Relaxed structures from a DFT study of a Si vacancy near the interface of SiO2 on 4H-SiC(11-20)

They can include metastable forms and reference structures, such as a clean host or a free molecule. Learned potentials proposed many of the starting structures, and made any amorphous part.

A periodic cell (C80H4O57Si105, charge -3, net moment 1 μB), relaxed in r2SCAN:
246
Lattice="10.6618 0 0 0 10.0772 0 0.455 0.5969 26.1351" pbc="T T T"
C 8.103 2.113 0.514
Si 2.817 0.153 0.632
C 2.824 2.08 0.585
C 6.39 9.534 0.572
Si 8.1 0.198 0.717
Si 4.574 5.187 0.736
C 4.555 7.076 0.665
C 10.056 7.221 0.732
Si 6.351 7.635 0.673
C 1.101 9.517 0.747
Si 1.023 2.637 0.792
Si 6.322 2.711 0.786
C 0.935 4.532 0.778
C 6.332 4.583 0.811
Si 9.918 5.351 0.799
Si 1.179 7.673 0.894
Si 5.465 0.139 2.187
Si 0.129 0.17 2.221
Si 3.708 2.666 2.207
Si 9.013 2.719 2.16
C 3.681 4.553 2.241
C 7.284 7.074 2.193
Si 9.033 7.78 2.234
C 3.67 9.618 2.188
C 9.038 9.666 2.201
C 5.457 2.036 2.253
C 0.121 2.055 2.265
C 9.031 4.609 2.268
Si 1.913 5.165 2.303
Si 7.25 5.218 2.313
Si 3.723 7.724 2.271
C 1.98 7.036 2.373
C 6.421 9.561 3.54
Si 8.06 0.177 3.747
C 2.79 2.068 3.741
C 8.124 2.082 3.717
Si 2.818 0.182 3.751
Si 6.313 2.643 3.836
Si 1.018 2.679 3.805
C 1.009 4.563 3.821
C 6.356 4.576 3.799
Si 4.587 5.202 3.797
Si 9.902 5.215 3.812
C 4.614 7.099 3.774
C 9.909 7.117 3.78
Si 1.028 7.732 3.831
Si 6.378 7.79 3.753
C 1.018 9.617 3.756
Si 0.112 0.166 5.309
C 0.123 2.061 5.33
C 5.441 2.184 5.326
Si 3.735 2.672 5.299
Si 8.996 2.681 5.291
C 3.661 4.594 5.322
C 9.011 4.578 5.333
Si 1.91 5.214 5.341
Si 7.226 5.219 5.335
C 7.243 7.112 5.307
Si 3.718 7.734 5.311
Si 8.999 7.747 5.313
C 3.501 9.556 5.299
C 8.997 9.627 5.294
C 1.908 7.101 5.351
Si 2.81 0.182 6.841
Si 8.055 0.157 6.828
C 2.788 2.07 6.845
C 8.118 2.063 6.84
Si 6.314 2.661 6.809
Si 4.588 5.21 6.844
Si 6.356 7.79 6.84
Si 1.02 2.685 6.861
C 1.014 4.576 6.878
C 6.361 4.585 6.888
Si 9.9 5.212 6.857
C 4.585 7.1 6.852
C 9.905 7.109 6.858
Si 1.019 7.74 6.863
C 1.007 9.625 6.867
C 6.4 9.568 6.969
Si 5.483 10.231 8.337
C 5.455 2.061 8.408
C 10.784 2.067 8.417
Si 3.691 2.68 8.366
Si 9.001 2.681 8.367
C 3.688 4.574 8.398
C 9.022 4.571 8.401
Si 1.917 5.209 8.395
Si 7.245 5.213 8.393
C 1.916 7.105 8.406
C 7.256 7.084 8.403
Si 3.698 7.735 8.363
Si 9.01 7.742 8.383
C 3.683 9.615 8.395
C 9.029 9.626 8.397
Si 10.782 10.248 8.394
C 2.786 2.059 9.918
C 8.115 2.063 9.934
Si 1.014 2.688 9.942
Si 6.336 2.68 9.924
Si 4.586 5.205 9.916
Si 9.913 5.209 9.913
C 4.59 7.099 9.909
C 9.924 7.104 9.932
Si 1.031 7.734 9.925
Si 6.37 7.739 9.903
Si 2.799 10.242 9.913
Si 8.112 10.24 9.908
C 1.028 4.577 9.953
C 6.357 4.569 9.95
C 1.02 9.625 9.951
C 6.336 9.623 9.967
Si 3.668 2.678 11.433
Si 3.707 7.715 11.423
C 5.441 2.066 11.502
C 10.769 2.08 11.526
Si 8.997 2.688 11.453
C 3.694 4.562 11.473
C 9.032 4.578 11.466
Si 1.929 5.21 11.473
Si 7.253 5.208 11.459
C 1.93 7.104 11.472
C 7.279 7.103 11.459
Si 9.048 7.736 11.453
C 3.679 9.603 11.478
C 9.006 9.622 11.47
Si 5.446 10.249 11.468
Si 10.781 10.256 11.473
C 2.732 2.034 12.931
C 4.65 7.036 12.913
C 8.08 2.046 13.007
Si 6.325 2.686 13.04
C 6.377 4.57 13.036
Si 4.597 5.16 13
Si 9.946 5.23 12.967
C 9.953 7.112 13.017
Si 1.072 7.744 13.008
Si 6.385 7.742 12.954
C 0.998 9.619 13.028
C 6.305 9.63 13.022
Si 2.766 10.23 12.994
Si 8.084 10.224 12.991
Si 1.014 2.723 13.063
C 1.079 4.621 13.061
Si 3.564 2.594 14.444
Si 8.968 2.73 14.443
Si 3.859 7.68 14.402
C 9.034 4.611 14.49
Si 7.282 5.301 14.5
C 2.074 7.206 14.543
C 7.261 7.161 14.516
Si 9.021 7.703 14.53
C 3.722 9.521 14.497
C 8.988 9.557 14.484
Si 10.697 10.214 14.519
C 5.352 2.04 14.583
C 10.713 2.035 14.6
C 3.722 4.499 14.601
Si 1.987 5.324 14.598
Si 5.451 10.221 14.594
H 8.495 9.932 15.388
H 2.874 2.092 15.65
O 0.96 5.057 15.84
O 4.755 7.263 15.752
O 3.058 9.476 15.83
O 5.469 2.699 15.902
O 6.434 5.012 15.877
Si 10.012 5.315 15.915
O 9.698 6.925 15.87
O 0.559 9.467 15.885
O 6.19 9.468 15.87
O 8.439 2.347 15.976
O 0.329 2.426 16.019
Si 4.984 4.29 15.988
Si 6.293 7.819 15.975
Si 1.782 8.405 15.958
Si 9.67 2.812 16.948
O 9.6 4.432 17.232
O 4.356 4.624 17.434
O 6.936 7.485 17.442
O 1.661 7.6 17.351
O 9.646 2.076 18.356
Si 1.746 7.797 18.943
Si 7.172 8.123 18.92
Si 4.563 4.281 18.987
O 8.62 8.869 18.979
O 3.324 8.046 19.209
O 5.873 9.071 19.16
O 3.986 2.822 19.291
O 6.133 4.301 19.346
O 0.648 8.926 19.346
O 3.724 10.44 19.621
O 1.42 6.478 19.836
Si 9.311 2.113 19.932
O 3.773 5.333 19.901
Si 4.419 9.03 19.864
Si 9.852 9.204 20.007
O 7.197 7.079 20.143
O 7.761 2.443 20.2
Si 3.306 1.748 20.258
O 1.712 1.982 20.26
O 9.699 0.658 20.467
O 10.178 3.208 20.736
Si 6.869 3.701 20.663
Si 2.485 5.706 20.799
Si 0.998 2.974 21.326
O 7.745 4.873 21.322
O 1.764 4.396 21.38
O 9.769 8.381 21.38
O 4.597 8.648 21.418
Si 7.184 6.359 21.598
O 5.765 3.293 21.74
O 3.729 1.782 21.807
O 3.028 6.617 22.022
O 5.663 6.365 22.159
Si 4.418 7.375 22.41
Si 5.013 2.221 22.68
O 8.129 7.019 22.716
O 1.019 2.302 22.796
Si 9.019 8.365 22.818
O 5.96 0.957 22.91
O 8.036 9.615 23.043
Si 7.236 0.676 23.89
O 8.105 2.05 23.898
O 4.414 7.9 23.916
O 4.538 2.895 24.042
O 10.052 3.78 24.04
O 10.152 8.29 23.963
Si 0.866 3.142 24.186
O 2.244 4.014 24.321
O 7.609 4.575 24.421
Si 8.653 3.314 24.772
Si 3.646 3.661 25.152
O 6.493 10.422 25.29
O 7.434 7.412 25.444
Si 3.976 8.356 25.41
Si 10.301 8.986 25.426
O 4.324 5.096 25.526
Si 7.761 5.793 25.526
O 0.962 9.966 25.52
O 3.884 9.995 25.469
O 9.134 10.112 25.496
O 0.765 2.459 25.642
H 6.034 2.872 25.733
O 9.377 5.647 25.685
O 2.48 7.75 25.695
H 1.923 5.53 26.051

A periodic cell (C80H4O57Si105, charge +2), relaxed in r2SCAN:
246
Lattice="10.6618 0 0 0 10.0772 0 0.455 0.5969 26.1351" pbc="T T T"
C 8.08 2.151 0.521
Si 2.758 0.195 0.586
C 2.796 2.112 0.569
C 4.527 7.116 0.645
C 6.402 9.548 0.628
Si 8.093 0.255 0.724
Si 0.991 2.669 0.743
Si 6.313 2.776 0.731
Si 4.551 5.227 0.694
Si 6.316 7.658 0.665
C 0.907 4.566 0.771
C 6.32 4.647 0.808
Si 9.897 5.393 0.774
C 10.015 7.261 0.754
C 1.039 9.55 0.756
Si 1.142 7.705 0.879
Si 5.386 0.209 2.128
Si 3.669 2.712 2.149
Si 8.998 2.771 2.114
Si 0.082 0.211 2.227
C 5.435 2.076 2.219
C 3.665 4.587 2.223
Si 3.695 7.734 2.222
Si 9.02 7.808 2.246
C 3.642 9.646 2.169
C 0.091 2.093 2.252
C 9.001 4.663 2.266
Si 1.89 5.196 2.268
Si 7.222 5.265 2.305
C 7.23 7.175 2.262
C 8.949 9.694 2.278
C 1.962 7.065 2.362
Si 2.779 0.223 3.685
C 2.762 2.093 3.713
C 8.12 2.126 3.717
Si 6.34 2.68 3.738
Si 8.06 0.254 3.805
Si 0.983 2.716 3.776
C 1.007 4.596 3.813
C 6.325 4.575 3.815
Si 4.561 5.211 3.759
Si 9.898 5.24 3.797
C 4.595 7.111 3.754
C 9.909 7.141 3.791
Si 1.036 7.741 3.818
Si 6.32 7.791 3.797
C 1.019 9.634 3.773
C 6.189 9.741 3.902
C 5.228 0.332 4.887
C 5.399 1.829 5.202
C 3.907 9.73 5.227
Si 0.134 0.194 5.314
C 0.115 2.079 5.32
Si 3.649 2.673 5.27
Si 9.005 2.709 5.279
C 3.699 4.568 5.303
C 9.008 4.598 5.331
Si 1.923 5.225 5.327
Si 7.229 5.204 5.327
C 1.965 7.146 5.339
C 7.242 7.147 5.322
Si 9.031 7.74 5.32
Si 3.755 7.771 5.274
C 8.974 9.629 5.318
Si 2.868 0.211 6.802
C 8.107 2.03 6.827
C 2.795 2.083 6.825
Si 6.329 2.599 6.813
C 6.341 4.517 6.833
Si 4.585 5.192 6.841
C 4.613 7.133 6.831
C 9.934 7.115 6.849
C 1.074 9.629 6.822
Si 1.011 2.703 6.858
C 1.033 4.59 6.86
Si 9.919 5.215 6.858
Si 1.059 7.737 6.864
Si 6.395 7.666 6.889
Si 8.184 10.233 6.89
C 3.734 9.599 8.335
C 5.472 2.02 8.366
C 10.796 2.062 8.395
Si 3.683 2.683 8.37
Si 9.018 2.677 8.396
C 3.708 4.573 8.38
C 9.031 4.564 8.381
Si 1.925 5.204 8.405
Si 7.252 5.157 8.39
C 1.94 7.101 8.393
C 7.278 7.077 8.394
Si 3.711 7.711 8.382
Si 9.063 7.705 8.402
C 9.046 9.597 8.398
Si 0.178 10.251 8.386
Si 5.485 10.225 8.454
C 8.138 2.048 9.926
C 2.806 2.05 9.893
Si 6.369 2.668 9.946
C 1.046 4.567 9.938
C 6.371 4.554 9.926
Si 4.597 5.19 9.934
Si 9.932 5.192 9.932
C 4.611 7.086 9.897
C 9.946 7.088 9.925
Si 1.057 7.717 9.941
Si 6.387 7.694 9.942
C 1.045 9.611 9.922
C 6.388 9.587 9.93
Si 2.82 10.24 9.922
Si 8.162 10.234 9.947
Si 1.026 2.683 9.956
Si 3.685 2.67 11.443
Si 3.722 7.697 11.442
C 3.702 9.59 11.448
C 5.463 2.05 11.474
C 10.795 2.068 11.51
Si 9.025 2.678 11.478
C 3.713 4.55 11.46
C 9.052 4.564 11.457
Si 1.945 5.198 11.489
Si 7.276 5.186 11.477
C 1.948 7.093 11.463
C 7.301 7.084 11.451
Si 9.074 7.717 11.477
C 9.036 9.605 11.464
Si 5.46 10.239 11.481
Si 10.812 10.248 11.488
C 2.757 2.022 12.914
C 4.666 7.023 12.905
C 8.104 2.034 12.996
C 6.395 4.555 13.021
Si 4.614 5.144 13.019
Si 9.969 5.218 12.986
C 9.973 7.1 13.011
Si 1.092 7.73 13.029
Si 6.402 7.721 12.973
C 1.021 9.607 13.013
C 6.328 9.614 12.995
Si 2.784 10.221 13.002
Si 8.106 10.215 13.007
Si 1.039 2.714 13.076
Si 6.352 2.675 13.051
C 1.099 4.609 13.053
Si 3.873 7.665 14.414
Si 3.585 2.58 14.452
Si 8.993 2.719 14.454
C 9.054 4.597 14.485
Si 7.305 5.285 14.511
C 7.279 7.145 14.511
C 2.091 7.192 14.542
Si 9.038 7.688 14.547
C 3.739 9.507 14.488
C 9.008 9.544 14.479
Si 10.716 10.208 14.526
C 5.373 2.024 14.574
C 10.738 2.025 14.595
C 3.741 4.483 14.595
Si 2.01 5.313 14.616
Si 5.466 10.207 14.602
H 8.519 9.923 15.385
H 2.873 2.058 15.632
O 4.776 7.241 15.74
O 0.976 5.034 15.834
O 6.22 9.445 15.845
O 3.078 9.461 15.811
O 5.476 2.677 15.886
O 6.45 4.985 15.865
Si 10.032 5.296 15.935
O 9.722 6.908 15.861
O 0.581 9.456 15.871
O 8.458 2.321 15.964
O 0.346 2.416 16.001
Si 5 4.272 16.01
Si 6.311 7.797 15.996
Si 1.798 8.392 15.983
Si 9.687 2.782 16.958
O 9.607 4.403 17.228
O 4.358 4.616 17.432
O 6.954 7.453 17.442
O 1.653 7.59 17.361
O 9.676 2.034 18.35
Si 7.16 8.105 18.932
Si 4.543 4.291 19.001
Si 1.71 7.788 18.966
O 8.596 8.866 18.98
O 5.844 9.03 19.129
O 3.284 8.044 19.229
O 3.971 2.832 19.295
O 6.11 4.328 19.369
O 0.609 8.912 19.362
O 3.734 10.442 19.617
O 1.378 6.466 19.848
Si 9.303 2.102 19.921
O 3.744 5.346 19.899
Si 4.401 9.02 19.852
Si 9.815 9.204 20.013
O 7.753 2.449 20.149
Si 3.285 1.744 20.238
O 1.69 1.969 20.242
O 7.19 7.08 20.175
O 9.668 0.654 20.491
O 10.157 3.206 20.731
Si 6.869 3.693 20.651
Si 2.454 5.702 20.8
Si 0.982 2.97 21.294
O 1.755 4.383 21.4
O 7.731 4.855 21.355
O 9.689 8.395 21.402
O 4.599 8.641 21.412
Si 7.16 6.338 21.61
O 3.686 1.791 21.805
O 5.802 3.231 21.754
O 2.999 6.61 22.035
O 5.64 6.342 22.186
Si 4.396 7.362 22.376
Si 4.971 2.212 22.659
O 0.992 2.301 22.786
O 8.081 6.995 22.775
Si 8.955 8.352 22.826
O 5.852 0.92 23.015
O 7.96 9.577 23.173
Si 7.154 0.673 23.927
O 8.041 2.037 23.94
O 4.394 7.901 23.906
O 4.513 2.922 24.032
O 10.016 3.795 24.039
O 10.102 8.29 23.982
Si 0.832 3.148 24.143
O 2.189 4.051 24.342
O 7.566 4.587 24.44
Si 8.619 3.326 24.719
Si 3.612 3.7 25.093
Si 3.931 8.376 25.354
Si 10.271 9.004 25.403
O 6.443 10.51 25.414
O 4.293 5.124 25.523
Si 7.757 5.835 25.485
O 7.449 7.463 25.488
O 0.944 9.973 25.529
O 3.828 10.017 25.465
O 0.73 2.475 25.627
O 9.133 10.147 25.558
H 5.994 2.937 25.707
O 9.364 5.684 25.671
O 2.446 7.769 25.708
H 1.883 5.557 26.03

A periodic cell (C80H4O57Si105, charge +2), relaxed in r2SCAN:
246
Lattice="10.6618 0 0 0 10.0772 0 0.455 0.5969 26.1351" pbc="T T T"
Si 2.799 0.163 0.612
C 2.828 2.082 0.595
C 8.101 2.114 0.557
Si 8.123 0.218 0.749
Si 4.575 5.197 0.71
C 4.555 7.085 0.657
Si 6.341 7.633 0.672
C 6.43 9.522 0.686
Si 1.018 2.638 0.763
Si 6.343 2.732 0.808
C 0.933 4.535 0.782
C 6.341 4.605 0.834
Si 9.923 5.361 0.781
C 10.047 7.229 0.756
C 1.075 9.52 0.771
Si 1.173 7.675 0.884
Si 9.019 2.738 2.141
Si 5.43 0.143 2.242
Si 0.133 0.179 2.249
Si 3.699 2.678 2.175
C 3.692 4.555 2.239
C 7.273 7.134 2.247
Si 3.723 7.71 2.232
Si 9.06 7.781 2.247
C 3.681 9.614 2.187
C 5.459 2.034 2.331
C 0.125 2.063 2.28
C 9.03 4.628 2.28
Si 1.918 5.169 2.276
Si 7.259 5.236 2.309
C 8.992 9.667 2.29
C 1.993 7.037 2.369
Si 2.885 0.164 3.746
Si 8.11 0.191 3.833
C 2.84 2.058 3.754
C 8.112 2.085 3.765
Si 1.024 2.689 3.802
Si 6.36 2.734 3.801
C 1.037 4.568 3.819
C 6.354 4.592 3.83
Si 4.581 5.206 3.765
Si 9.929 5.221 3.804
C 4.622 7.095 3.768
C 9.941 7.121 3.789
Si 1.063 7.728 3.818
Si 6.383 7.693 3.792
C 1.091 9.619 3.786
C 6.251 9.641 3.966
Si 0.175 0.173 5.309
C 0.144 2.062 5.324
Si 3.669 2.743 5.286
Si 9.038 2.705 5.295
C 3.712 4.595 5.315
C 9.039 4.586 5.331
Si 1.922 5.216 5.337
Si 7.273 5.217 5.337
C 1.955 7.122 5.346
C 7.281 7.101 5.313
Si 3.742 7.685 5.306
Si 9.06 7.733 5.32
C 3.957 9.645 5.286
C 9.055 9.622 5.305
C 5.481 9.776 5.285
C 6.241 9.649 6.607
Si 2.884 0.163 6.832
Si 8.11 0.168 6.78
C 2.85 2.059 6.81
C 8.107 2.064 6.803
C 4.598 7.097 6.845
C 9.943 7.112 6.85
Si 6.364 7.691 6.824
C 1.086 9.625 6.824
Si 1.035 2.695 6.851
Si 6.377 2.749 6.87
C 1.046 4.581 6.865
C 6.362 4.6 6.854
Si 4.584 5.213 6.869
Si 9.932 5.217 6.864
Si 1.058 7.736 6.874
C 5.46 2.061 8.331
C 8.998 9.629 8.332
Si 5.44 10.241 8.313
C 10.8 2.072 8.38
Si 3.686 2.697 8.38
Si 9.018 2.699 8.384
C 3.7 4.578 8.388
C 9.03 4.586 8.38
Si 1.924 5.213 8.413
Si 7.261 5.222 8.404
C 1.932 7.106 8.397
C 7.259 7.128 8.361
Si 3.701 7.722 8.391
Si 9.042 7.74 8.38
C 3.691 9.609 8.377
Si 0.145 10.256 8.367
C 6.351 9.627 9.848
C 2.792 2.062 9.887
C 8.129 2.071 9.904
Si 6.362 2.696 9.925
C 1.034 4.583 9.937
C 6.368 4.583 9.918
Si 4.591 5.21 9.938
Si 9.924 5.218 9.928
C 4.6 7.101 9.897
C 9.925 7.113 9.909
Si 1.036 7.736 9.936
Si 6.37 7.738 9.911
C 1.008 9.627 9.912
Si 2.788 10.247 9.919
Si 8.13 10.254 9.898
Si 1.016 2.698 9.951
C 5.45 2.073 11.447
Si 3.671 2.688 11.434
C 9.038 4.587 11.448
C 7.281 7.114 11.428
Si 3.706 7.718 11.437
C 3.679 9.609 11.441
C 9.006 9.63 11.431
Si 5.443 10.258 11.427
C 10.778 2.087 11.498
Si 9.01 2.7 11.463
C 3.701 4.568 11.457
Si 1.933 5.217 11.486
Si 7.263 5.216 11.469
C 1.932 7.111 11.456
Si 9.053 7.743 11.46
Si 10.782 10.265 11.471
C 2.741 2.042 12.904
C 4.649 7.042 12.898
C 8.089 2.055 12.981
Si 6.337 2.696 13.028
C 1.084 4.629 13.047
C 6.381 4.577 13.01
Si 4.599 5.165 13.015
Si 9.953 5.239 12.977
C 9.954 7.122 12.996
Si 6.384 7.745 12.953
Si 1.074 7.751 13.019
C 0.999 9.627 12.998
C 6.305 9.637 12.957
Si 2.765 10.24 12.99
Si 8.084 10.235 12.977
Si 1.023 2.733 13.065
Si 3.571 2.6 14.44
Si 8.976 2.738 14.443
Si 3.857 7.687 14.406
C 5.359 2.044 14.549
C 9.037 4.618 14.475
Si 7.289 5.307 14.501
C 2.074 7.213 14.534
C 7.261 7.167 14.494
Si 9.02 7.71 14.53
C 3.72 9.528 14.476
C 8.987 9.566 14.455
Si 10.697 10.226 14.512
C 10.723 2.044 14.582
C 3.727 4.502 14.593
Si 1.995 5.334 14.611
Si 5.448 10.227 14.571
H 8.492 9.948 15.357
H 2.868 2.074 15.625
O 4.76 7.267 15.734
O 0.959 5.059 15.829
O 9.702 6.93 15.847
O 3.062 9.485 15.802
O 6.207 9.47 15.815
O 5.48 2.695 15.86
O 6.435 5.012 15.858
Si 10.014 5.319 15.924
O 0.56 9.471 15.857
O 8.45 2.339 15.957
O 0.337 2.438 15.985
Si 4.992 4.284 16.002
Si 6.296 7.823 15.979
Si 1.784 8.414 15.974
Si 9.681 2.803 16.946
O 9.592 4.424 17.217
O 4.361 4.599 17.438
O 6.943 7.487 17.429
O 1.654 7.615 17.357
O 9.69 2.058 18.341
Si 7.16 8.115 18.927
Si 4.549 4.263 19.003
Si 1.72 7.78 18.965
O 8.601 8.868 18.983
O 5.845 9.042 19.143
O 3.301 8.009 19.237
O 4.027 2.783 19.293
O 6.112 4.331 19.386
O 0.622 8.902 19.378
O 3.688 10.409 19.642
O 1.382 6.453 19.841
Si 9.316 2.106 19.911
O 3.723 5.288 19.911
Si 4.4 9.006 19.861
Si 9.824 9.204 20.014
O 7.763 2.445 20.137
O 7.195 7.077 20.163
Si 3.3 1.734 20.252
O 1.713 2.005 20.25
O 9.688 0.659 20.475
O 10.16 3.203 20.741
Si 6.882 3.683 20.654
Si 2.447 5.693 20.807
Si 0.984 2.978 21.311
O 1.729 4.402 21.446
O 7.746 4.848 21.351
O 9.687 8.409 21.411
O 4.612 8.634 21.422
Si 7.172 6.331 21.597
O 3.71 1.783 21.817
O 5.839 3.204 21.775
O 3.01 6.608 22.03
O 5.652 6.328 22.175
Si 4.411 7.349 22.377
Si 4.997 2.192 22.677
O 1.001 2.287 22.796
O 8.093 6.979 22.769
Si 8.962 8.338 22.838
O 5.86 0.893 23.054
O 7.96 9.547 23.216
O 4.42 7.875 23.913
Si 7.158 0.645 23.971
O 8.054 2.003 23.975
O 10.118 8.27 23.988
O 4.55 2.903 24.056
O 10.031 3.76 24.075
Si 0.851 3.117 24.163
O 2.213 4.014 24.364
O 7.574 4.544 24.466
Si 8.633 3.291 24.749
Si 3.638 3.671 25.113
Si 3.959 8.348 25.362
Si 10.299 8.978 25.41
O 4.317 5.097 25.541
Si 7.772 5.796 25.504
O 7.46 7.422 25.497
O 0.972 9.948 25.544
O 3.858 9.986 25.483
O 6.459 10.499 25.468
O 0.757 2.442 25.649
O 9.157 10.117 25.577
O 9.379 5.652 25.689
O 2.476 7.737 25.714
H 5.977 2.859 25.827
H 1.908 5.524 26.04

A periodic cell (C80H4O57Si105), relaxed in r2SCAN:
246
Lattice="10.6618 0 0 0 10.0772 0 0.455 0.5969 26.1351" pbc="T T T"
C 8.1 2.104 0.516
Si 2.791 0.146 0.602
C 2.819 2.068 0.579
Si 6.332 7.609 0.646
C 6.398 9.51 0.557
Si 8.102 0.2 0.695
Si 4.564 5.174 0.712
C 4.541 7.063 0.65
C 10.041 7.212 0.732
C 1.071 9.506 0.737
Si 1.016 2.627 0.762
Si 6.325 2.706 0.765
C 0.927 4.522 0.771
C 6.328 4.577 0.806
Si 9.914 5.343 0.778
Si 1.165 7.661 0.879
Si 5.427 0.136 2.124
Si 9.018 2.717 2.132
Si 0.114 0.168 2.21
Si 3.695 2.658 2.182
C 3.678 4.539 2.232
C 7.265 7.08 2.202
Si 3.71 7.7 2.24
Si 9.034 7.761 2.226
C 3.658 9.603 2.166
C 8.997 9.649 2.216
C 0.118 2.049 2.257
C 5.456 2.022 2.255
C 9.025 4.609 2.264
Si 1.905 5.154 2.282
Si 7.242 5.197 2.299
C 1.973 7.025 2.363
C 6.416 9.527 3.516
Si 2.814 0.165 3.72
C 2.796 2.053 3.738
C 8.138 2.08 3.722
C 1.011 9.606 3.749
Si 8.102 0.192 3.769
Si 6.353 2.635 3.787
Si 1.013 2.674 3.792
C 1.012 4.555 3.814
C 6.345 4.557 3.815
Si 4.571 5.178 3.776
Si 9.906 5.211 3.803
C 4.601 7.073 3.761
C 9.907 7.113 3.779
Si 1.03 7.716 3.817
Si 6.358 7.714 3.753
Si 0.134 0.17 5.303
C 0.131 2.062 5.328
Si 3.684 2.653 5.303
Si 9.019 2.7 5.296
C 3.687 4.567 5.32
C 9.017 4.587 5.332
Si 1.908 5.193 5.338
Si 7.237 5.208 5.339
C 1.911 7.086 5.343
C 7.244 7.113 5.303
Si 3.711 7.713 5.292
Si 9.017 7.74 5.314
C 3.529 9.542 5.26
C 9.006 9.63 5.301
C 5.485 2.213 5.365
Si 2.83 0.178 6.835
Si 8.139 0.207 6.841
C 2.798 2.065 6.848
C 4.584 7.11 6.839
Si 6.346 7.759 6.823
C 1.025 9.622 6.847
C 8.147 2.09 6.854
Si 1.021 2.689 6.869
Si 6.367 2.686 6.89
C 1.023 4.578 6.877
C 6.363 4.596 6.885
Si 4.584 5.21 6.857
Si 9.911 5.22 6.865
C 9.912 7.117 6.853
Si 1.033 7.734 6.866
C 6.437 9.616 7.001
Si 5.456 0.207 8.399
C 5.465 2.09 8.426
C 10.799 2.079 8.418
Si 3.687 2.702 8.387
Si 9.025 2.708 8.4
C 3.693 4.589 8.397
C 9.028 4.597 8.403
Si 1.918 5.219 8.409
Si 7.252 5.23 8.409
C 1.922 7.116 8.402
C 7.254 7.13 8.387
Si 3.699 7.739 8.377
Si 9.03 7.75 8.391
C 3.691 9.627 8.385
C 9.034 9.636 8.395
Si 10.807 10.265 8.4
C 2.795 2.075 9.918
C 8.127 2.085 9.937
C 6.366 4.598 9.95
Si 4.588 5.221 9.935
Si 9.922 5.227 9.934
C 4.594 7.115 9.905
C 9.926 7.122 9.929
Si 1.037 7.745 9.938
Si 6.368 7.751 9.923
C 1.022 9.636 9.943
C 6.351 9.638 9.949
Si 2.799 10.259 9.927
Si 8.13 10.266 9.93
Si 1.022 2.706 9.963
Si 6.351 2.709 9.961
C 1.034 4.593 9.953
Si 3.709 7.73 11.438
C 5.45 2.086 11.504
C 10.78 2.097 11.526
Si 3.674 2.698 11.451
Si 9.01 2.709 11.477
C 3.701 4.58 11.473
C 9.04 4.597 11.469
Si 1.934 5.227 11.489
Si 7.263 5.227 11.479
C 1.933 7.121 11.469
C 7.284 7.124 11.453
Si 9.055 7.754 11.469
C 3.683 9.621 11.469
C 9.013 9.64 11.468
Si 5.447 10.273 11.481
Si 10.789 10.275 11.488
C 2.741 2.052 12.931
C 4.654 7.054 12.911
C 8.09 2.065 13.009
C 6.384 4.589 13.035
Si 4.602 5.176 13.018
Si 9.954 5.249 12.985
C 9.957 7.131 13.016
Si 1.077 7.76 13.023
Si 6.389 7.757 12.967
C 1.003 9.637 13.025
C 6.311 9.647 13.011
Si 2.769 10.25 13.005
Si 8.089 10.245 13.004
Si 1.024 2.742 13.079
Si 6.337 2.707 13.059
C 1.085 4.639 13.063
Si 3.861 7.696 14.41
Si 3.572 2.611 14.457
Si 8.978 2.748 14.457
C 9.041 4.628 14.494
Si 7.29 5.317 14.514
C 2.078 7.222 14.542
C 7.266 7.177 14.515
Si 9.025 7.719 14.543
C 3.725 9.538 14.497
C 8.992 9.575 14.485
Si 10.702 10.233 14.53
C 5.361 2.056 14.587
C 10.723 2.052 14.605
C 3.728 4.515 14.604
Si 1.996 5.342 14.614
Si 5.453 10.238 14.603
H 8.5 9.951 15.389
H 2.871 2.098 15.65
O 4.76 7.274 15.746
O 0.965 5.069 15.842
O 3.063 9.491 15.824
O 5.469 2.71 15.902
O 6.438 5.022 15.877
Si 10.019 5.328 15.933
O 9.705 6.939 15.869
O 0.565 9.479 15.883
O 6.201 9.478 15.859
O 0.335 2.443 16.017
O 8.446 2.357 15.976
Si 4.988 4.303 16.006
Si 6.296 7.83 15.986
Si 1.788 8.418 15.973
Si 9.676 2.817 16.961
O 9.602 4.438 17.237
O 4.35 4.633 17.441
O 6.939 7.487 17.44
O 1.666 7.604 17.352
O 9.658 2.068 18.357
Si 7.167 8.125 18.925
Si 4.553 4.263 18.992
Si 1.743 7.78 18.952
O 8.616 8.867 18.974
O 3.326 8.006 19.219
O 5.863 9.066 19.155
O 4.014 2.783 19.262
O 6.122 4.306 19.355
O 0.647 8.912 19.354
O 3.68 10.407 19.622
O 1.403 6.458 19.833
Si 9.304 2.098 19.93
O 3.742 5.281 19.923
Si 4.409 9.013 19.858
Si 9.848 9.195 20
Si 3.294 1.736 20.23
O 1.706 2.007 20.233
O 7.751 2.425 20.182
O 7.194 7.081 20.151
O 9.696 0.646 20.473
O 10.155 3.195 20.749
Si 6.87 3.686 20.653
Si 2.458 5.69 20.805
Si 0.984 2.972 21.312
O 7.744 4.855 21.323
O 1.726 4.4 21.424
O 9.744 8.369 21.376
O 4.602 8.638 21.417
Si 7.176 6.338 21.588
O 3.712 1.783 21.788
O 5.788 3.264 21.754
O 3.014 6.608 22.024
O 5.656 6.341 22.161
Si 4.412 7.354 22.383
Si 4.995 2.202 22.655
O 8.112 6.986 22.734
O 1.012 2.277 22.786
Si 8.998 8.333 22.802
O 5.913 0.92 22.934
O 8.01 9.573 23.086
Si 7.198 0.647 23.877
O 8.078 2.013 23.919
O 4.414 7.874 23.908
O 4.533 2.867 24.041
O 10.041 3.759 24.044
O 10.133 8.259 23.959
Si 0.857 3.114 24.16
O 2.224 4.002 24.335
O 7.588 4.545 24.427
Si 8.643 3.289 24.739
Si 3.637 3.648 25.118
O 6.473 10.412 25.319
Si 3.957 8.337 25.373
Si 10.296 8.964 25.397
O 4.317 5.077 25.523
Si 7.76 5.777 25.497
O 7.436 7.399 25.45
O 0.961 9.941 25.512
O 3.861 9.977 25.464
O 9.145 10.101 25.512
O 0.756 2.438 25.633
H 6.014 2.846 25.739
O 9.37 5.636 25.677
O 2.467 7.731 25.697
H 1.91 5.517 26.037
